Relaxed crystal structures

TbTc2 (P63/mmc), relaxed in r2SCAN:
{"group": "P6_3/mmc", "cell": {"a": 5.362, "c": 8.831}, "sites": [["Tb", "4f", "1/3", "2/3", 0.0626], ["Tc", "2a", 0, 0, 0], ["Tc", "6h", 0.829, 0.658, 0.25]]}

Sc2Tc3Ge (P63/mmc), relaxed in r2SCAN:
{"group": "P6_3/mmc", "cell": {"a": 5.226, "c": 8.482}, "sites": [["Sc", "4f", "1/3", "2/3", 0.0679], ["Ge", "2a", 0, 0, 0], ["Tc", "6h", 0.8257, 0.6514, 0.25]]}

Lu2Tc3Ge (P63/mmc), relaxed in r2SCAN:
{"group": "P6_3/mmc", "cell": {"a": 5.301, "c": 8.68}, "sites": [["Lu", "4f", "1/3", "2/3", 0.0679], ["Ge", "2a", 0, 0, 0], ["Tc", "6h", 0.8262, 0.6524, 0.25]]}

Y2Tc3Ga (P63/mmc), relaxed in r2SCAN:
{"group": "P6_3/mmc", "cell": {"a": 5.31, "c": 9.026}, "sites": [["Y", "4f", "1/3", "2/3", 0.069], ["Ga", "2a", 0, 0, 0], ["Tc", "6h", 0.8279, 0.6558, 0.25]]}

Mg2Tc3Ge (P63/mmc), relaxed in PBEsol:
{"group": "P6_3/mmc", "cell": {"a": 5.176, "c": 8.297}, "sites": [["Mg", "4f", "1/3", "2/3", 0.0682], ["Ge", "2a", 0, 0, 0], ["Tc", "6h", 0.8265, 0.653, 0.25]]}

Sc2Tc3Ga (P63/mmc), relaxed in PBEsol:
{"group": "P6_3/mmc", "cell": {"a": 5.139, "c": 8.584}, "sites": [["Sc", "4f", "1/3", "2/3", 0.0684], ["Ga", "2a", 0, 0, 0], ["Tc", "6h", 0.8277, 0.6554, 0.25]]}

Y2Tc3Ir (P63/mmc), relaxed in PBEsol:
{"group": "P6_3/mmc", "cell": {"a": 5.157, "c": 9.225}, "sites": [["Y", "4f", "1/3", "2/3", 0.064], ["Ir", "2a", 0, 0, 0], ["Tc", "6h", 0.8302, 0.6604, 0.25]]}

Lu2Tc3In (P63/mmc), relaxed in r2SCAN:
{"group": "P6_3/mmc", "cell": {"a": 5.336, "c": 9.142}, "sites": [["Lu", "4f", "1/3", "2/3", 0.0729], ["In", "2a", 0, 0, 0], ["Tc", "6h", 0.8233, 0.6466, 0.25]]}

Sm2Tc3Ga (P63/mmc), relaxed in PBEsol:
{"group": "P6_3/mmc", "cell": {"a": 5.275, "c": 9.121}, "sites": [["Sm", "4f", "1/3", "2/3", 0.0685], ["Ga", "2a", 0, 0, 0], ["Tc", "6h", 0.8312, 0.6624, 0.25]]}

Tb2Tc3Ga (P63/mmc), relaxed in r2SCAN:
{"group": "P6_3/mmc", "cell": {"a": 5.305, "c": 9.029}, "sites": [["Tb", "4f", "1/3", "2/3", 0.0695], ["Ga", "2a", 0, 0, 0], ["Tc", "6h", 0.8285, 0.657, 0.25]]}

Tb2Tc3Ga (R-3m), relaxed in r2SCAN:
{"group": "R-3m", "cell": {"a": 5.296, "c": 13.529}, "sites": [["Tb", "6c", 0, 0, 0.3786], ["Tc", "9d", 0.5, 0, 0.5], ["Ga", "3a", 0, 0, 0]]}

Tb2Tc3Ga (P63/mmc), relaxed in r2SCAN:
{"group": "P6_3/mmc", "cell": {"a": 5.295, "c": 18.078}, "sites": [["Tb", "4e", 0, 0, 0.0906], ["Tb", "4f", "1/3", "2/3", 0.8412], ["Ga", "4f", "1/3", "2/3", 0.1254], ["Tc", "6g", 0.5, 0, 0], ["Tc", "6h", 0.1624, 0.3248, 0.25]]}
